Relaxed crystal structures

KVCl3 (P63/mmc), relaxed in r2SCAN+U:
{"group": "P6_3/mmc", "cell": {"a": 6.971, "c": 5.999}, "sites": [["K", "2c", "1/3", "2/3", 0.25], ["V", "2a", 0, 0, 0], ["Cl", "6h", 0.836, 0.672, 0.25]]}

NaVCl3 (Cmcm), relaxed in r2SCAN+U:
{"group": "Cmcm", "cell": {"a": 6.918, "b": 12.119, "c": 5.984}, "sites": [["Na", "4c", 0, 0.275, 0.25], ["V", "4a", 0, 0, 0], ["Cl", "4c", 0, 0.8357, 0.25], ["Cl", "8g", 0.2429, 0.0862, 0.25]]}

HgVCl3 (P63/mmc), relaxed in r2SCAN+U:
{"group": "P6_3/mmc", "cell": {"a": 7.194, "c": 5.94}, "sites": [["Hg", "2c", "1/3", "2/3", 0.25], ["V", "2a", 0, 0, 0], ["Cl", "6h", 0.8483, 0.6966, 0.25]]}

BaVCl3 (P21/m), relaxed in r2SCAN+U:
{"group": "P2_1/m", "cell": {"a": 6.158, "b": 5.372, "c": 8.296, "beta": 108.95}, "sites": [["Ba", "2e", 0.3517, 0.25, 0.6753], ["V", "2a", 0, 0, 0], ["Cl", "2e", 0.2682, 0.25, 0.2346], ["Cl", "2e", 0.695, 0.25, 0.0576], ["Cl", "2e", 0.8037, 0.25, 0.5261]]}
